Relaxed point defects in CuAl2 (I4/mcm)

Each is one defect in a periodic cell, named by the atoms that it adds and removes. Nearby atoms may have rearranged, and its site needn't be the most stable one. Unless it was free, the lattice is the bulk crystal's, which may come from another functional.

One interstitial O atom (Al64Cu32O), relaxed in r2SCAN with the lattice free:
97
Lattice="0 -11.9995 0 -5.9998 5.9998 9.6424 -23.9991 0 19.2849" pbc="T T T"
Al -2.046 -11.042 2.398
Al -2.045 -5.042 2.401
Cu -3.002 -8.994 3.595
Cu -2.993 -2.994 3.595
Al -5.035 -8.032 4.816
Al -3.95 -5.042 4.818
Al -5.02 -2.017 4.803
Al -3.947 0.955 4.791
Cu -6.02 -5.996 6.034
Cu -5.993 -0.001 6.009
Al -8.028 -11.055 7.206
Al -6.864 -8.127 7.189
Al -5.024 -3.941 7.228
Al -6.944 -2.02 7.228
Al -4.988 1.997 7.219
Al -7.903 -4.9 7.294
Cu -8.997 -9.075 8.431
O -8.997 -5.994 8.431
Cu -5.916 -5.994 8.431
Cu -8.997 -2.913 8.431
Cu -5.988 0.006 8.431
Al -7.903 -7.088 9.568
Al -10.091 -4.9 9.568
Al -11.05 -2.02 9.634
Al -6.944 2.032 9.634
Al -11.13 -8.127 9.673
Al -6.864 -3.861 9.673
Al -8.028 -0.933 9.655
Al -9.966 0.944 9.655
Cu -11.974 -5.996 10.827
Cu -8.996 -3.017 10.827
Cu -8.999 3.028 10.827
Cu -12.001 -0.001 10.853
Al -12.96 -8.032 12.046
Al -9.949 -6.945 12.04
Al -14.045 -5.042 12.044
Al -9.949 -0.947 12.044
Al -11.035 2.043 12.046
Al -11.064 -3.927 12.063
Al -12.974 -2.017 12.059
Al -14.048 0.955 12.07
Cu -11.997 -5.989 13.237
Cu -14.992 -8.994 13.267
Cu -15.002 -2.994 13.267
Cu -11.998 0.011 13.267
Al -17.064 -2.061 14.441
Al -12.93 2.073 14.441
Al -17.035 -8.031 14.458
Al -14.045 -6.946 14.46
Al -15.949 -5.042 14.46
Al -12.959 -3.957 14.458
Al -14.046 -0.946 14.464
Al -15.949 0.957 14.464
Cu -18.001 -5.988 15.651
Cu -14.995 -2.971 15.677
Cu -17.974 0.007 15.677
Cu -14.999 2.983 15.677
Al -20.058 -11.025 16.849
Al -15.966 -6.933 16.849
Al -17.13 2.139 16.831
Al -19.006 -7.985 16.862
Al -20.049 -5.046 16.854
Al -17.05 -3.968 16.87
Al -18.971 -2.047 16.87
Al -16.091 -1.088 16.936
Cu -20.997 -8.985 18.073
Cu -18.006 -5.994 18.073
Cu -20.997 -3.003 18.073
Cu -18.078 0.006 18.073
Al -22.988 -7.985 19.285
Al -20.049 -6.942 19.293
Al -21.945 -5.046 19.293
Al -19.006 -4.003 19.285
Al -23.023 -2.047 19.277
Al -20.058 -0.963 19.298
Al -21.935 0.975 19.298
Al -18.971 2.059 19.277
Cu -23.993 -5.988 20.495
Cu -21.003 -2.998 20.495
Cu -24.02 0.007 20.47
Cu -20.991 3.01 20.495
Al -24.959 -8.031 21.689
Al -23.02 -3.971 21.701
Al -24.93 -2.061 21.706
Al -21.949 -0.946 21.686
Al -23.034 2.043 21.689
Al -21.946 5.056 21.713
Cu -23.996 -5.999 22.909
Cu -23.997 0.001 22.88
Al -26.044 -6.946 24.103
Al -24.959 -3.956 24.1
Al -26.047 -0.943 24.076
Al -24.974 2.029 24.088
Cu -27.003 -2.99 25.294
Cu -26.99 3.002 25.294
Al -27.935 -6.963 26.491
Al -27.944 -0.942 26.497
